Relaxed surfaces of CaNd3Sc4Te8 (P-3m1)

Miller indices refer to the conventional cell with roughly a = 8.5 Å, c = 7.4 Å. A slab's termination, or an adsorbate's site, needn't be the most stable one. Unless it was free, the lattice is the bulk crystal's, which may come from another functional.

A (10-10) slab (2 Ca, 6 Nd, 8 Sc and 16 Te atoms), relaxed in r2SCAN with the first 12 atoms held:
32
Lattice="7.31 0 0 0 8.5736 0 0 0 29.1451" pbc="T T F"
Nd 0 2.143 12.697
Sc 3.655 2.143 12.697
Nd 0 6.43 12.697
Sc 3.655 6.43 12.697
Te 2.016 4.287 13.935
Te 1.995 0 13.96
Te 5.315 2.121 15.185
Te 5.315 6.452 15.185
Ca 0 0 16.41
Sc 3.655 0 16.41
Nd 0 4.287 16.41
Sc 3.655 4.287 16.41
Te 5.232 2.15 7.746
Te 5.232 6.424 7.746
Ca 7.186 4.287 8.999
Sc 3.745 0 9.139
Nd 7.155 0 9.068
Sc 3.769 4.287 9.134
Te 1.945 2.177 10.149
Te 1.945 6.397 10.149
Te 5.311 0 11.537
Te 5.33 4.287 11.504
Te 1.97 2.12 17.564
Te 1.97 6.454 17.564
Te 5.382 0 18.906
Te 5.345 4.287 18.932
Sc 3.563 2.127 19.953
Sc 3.563 6.447 19.953
Nd 0.153 2.173 20.088
Nd 0.153 6.401 20.088
Te 2.096 0 21.382
Te 2.125 4.287 21.373

A (10-11) slab (2 Ca, 6 Nd, 8 Sc and 16 Te atoms), relaxed in r2SCAN with the first 16 atoms held:
32
Lattice="8.5736 0 0 4.2868 10.4195 0 0 0 23.9574" pbc="T T F"
Te 6.452 5.655 10.34
Te 10.695 5.655 10.34
Nd 2.143 2.483 10.664
Nd 6.43 2.483 10.664
Sc 4.287 7.693 10.664
Sc 8.574 7.693 10.664
Te 6.452 9.73 10.988
Te 10.695 9.73 10.988
Te 4.287 2.982 12.972
Te 8.574 3.016 12.969
Sc 2.143 5.047 13.269
Sc 6.43 5.047 13.269
Nd 4.287 10.257 13.269
Ca 8.574 10.257 13.269
Te 4.287 7.079 13.569
Te 8.574 7.112 13.566
Te 4.287 8.237 7.684
Te 8.574 8.206 7.682
Te 4.287 1.892 8.238
Te 8.574 1.896 8.241
Ca 8.574 5.06 8.211
Sc 6.451 10.162 8.229
Sc 10.696 10.162 8.229
Nd 4.287 5.06 8.276
Te 2.17 0.402 15.677
Te 6.404 0.402 15.677
Sc 8.574 2.516 15.714
Sc 4.287 2.605 15.732
Nd 6.376 7.616 15.742
Nd 10.771 7.616 15.742
Te 2.122 4.481 16.276
Te 6.452 4.481 16.276

A (20-21) slab (4 Ca, 12 Nd, 16 Sc and 32 Te atoms), relaxed in r2SCAN with the first 24 atoms held:
64
Lattice="8.5736 0 0 4.2868 16.3974 0 0 0 27.4793" pbc="T T F"
Te 2.165 1.932 12.385
Te 6.408 1.932 12.385
Te 4.287 10.117 12.364
Te 8.574 10.148 12.351
Sc 2.143 8.095 12.725
Sc 6.43 8.095 12.725
Sc 4.287 16.294 12.725
Sc 8.574 16.294 12.725
Te 4.287 6.043 13.099
Te 8.574 6.074 13.086
Te 6.452 14.259 13.065
Te 10.695 14.259 13.065
Ca 4.287 3.156 14.38
Nd 8.574 3.156 14.38
Nd 6.43 11.354 14.38
Nd 10.717 11.354 14.38
Te 8.574 0.237 15.674
Te 4.287 0.268 15.661
Te 6.408 8.449 15.695
Te 10.739 8.449 15.695
Sc 4.287 6.414 16.035
Sc 8.574 6.414 16.035
Sc 6.43 14.613 16.035
Sc 10.717 14.613 16.035
Ca 8.574 6.385 7.842
Nd 6.368 14.677 7.846
Nd 10.779 14.677 7.846
Nd 4.287 6.34 8.034
Te 4.287 3.419 8.873
Te 6.44 11.769 8.937
Te 10.707 11.769 8.937
Te 8.574 3.5 8.957
Sc 2.143 1.513 9.546
Sc 6.431 1.513 9.546
Sc 8.574 9.78 9.524
Sc 4.287 9.781 9.561
Te 2.114 7.77 9.711
Te 6.46 7.77 9.711
Te 8.574 15.847 9.799
Te 4.287 15.92 9.798
Nd 2.214 4.849 10.972
Nd 6.359 4.849 10.972
Nd 4.287 13.027 11.026
Ca 8.574 13.006 11.042
Te 2.165 4.346 16.278
Te 6.409 4.346 16.278
Te 4.287 12.536 16.336
Te 8.574 12.557 16.32
Nd 2.125 1.467 17.763
Nd 6.449 1.467 17.763
Nd 8.574 9.679 17.762
Ca 4.287 9.632 17.866
Te 4.287 6.726 18.997
Te 8.574 6.736 19.003
Te 6.437 14.964 19.027
Te 10.71 14.964 19.027
Sc 2.156 4.752 19.084
Sc 6.417 4.752 19.084
Sc 4.287 13.018 19.12
Sc 8.574 12.963 19.118
Te 4.287 2.792 19.685
Te 8.574 2.812 19.689
Te 6.419 11.036 19.693
Te 10.728 11.036 19.693

A (02-21) slab (4 Ca, 12 Nd, 16 Sc and 32 Te atoms), relaxed in r2SCAN with the first 28 atoms held:
64
Lattice="8.5736 0 0 -4.2868 16.3974 0 0 0 28.7602" pbc="T T F"
Te 0 7.187 12.502
Te 4.287 7.194 12.535
Te -2.121 15.368 12.536
Te 2.121 15.368 12.536
Nd 2.143 4.837 12.725
Nd 6.43 4.837 12.725
Ca 0 13.035 12.725
Nd 4.287 13.035 12.725
Te 0 2.479 12.916
Te 4.287 2.486 12.948
Te -2.121 10.702 12.914
Te 2.121 10.702 12.914
Sc 2.143 8.095 14.38
Sc 6.43 8.095 14.38
Sc 0 16.294 14.38
Sc 4.287 16.294 14.38
Te 2.165 5.488 15.846
Te 6.408 5.488 15.846
Te 0 13.704 15.812
Te 4.287 13.712 15.845
Nd 0 3.156 16.035
Ca 4.287 3.156 16.035
Nd -2.143 11.354 16.035
Nd 2.143 11.354 16.035
Te 2.165 0.823 16.224
Te 6.408 0.823 16.224
Te 0 8.996 16.226
Te 4.287 9.004 16.258
Sc -2.152 11.44 8.423
Sc -0.005 3.115 8.452
Te 4.284 0.667 9.117
Te -2.113 8.766 9.141
Te 2.13 8.847 9.135
Te -0.006 0.514 9.151
Te 6.369 4.303 9.548
Ca 0.066 6.549 9.513
Nd -2.096 14.717 9.5
Nd 2.088 14.78 9.545
Te 2.218 4.253 9.56
Nd 4.239 6.607 9.575
Te 4.166 12.437 9.593
Te 0.091 12.409 9.675
Sc 2.162 1.585 10.968
Sc 6.407 1.606 10.971
Sc 0.034 9.768 10.984
Sc 4.264 9.79 10.999
Sc -0.035 6.413 17.783
Sc 4.328 6.389 17.782
Sc -2.15 14.614 17.78
Sc 2.145 14.584 17.771
Te 4.385 3.705 19.095
Nd 6.504 1.364 19.224
Te -0.119 3.761 19.169
Nd -0.043 9.623 19.24
Te -2.27 11.942 19.15
Te 2.278 11.894 19.158
Nd 2.082 1.429 19.267
Ca 4.351 9.59 19.286
Te 6.415 7.331 19.633
Te 2.175 7.408 19.617
Te 4.289 15.486 19.62
Te 0.004 15.586 19.675
Sc 2.161 4.729 20.321
Sc 0.014 12.898 20.313
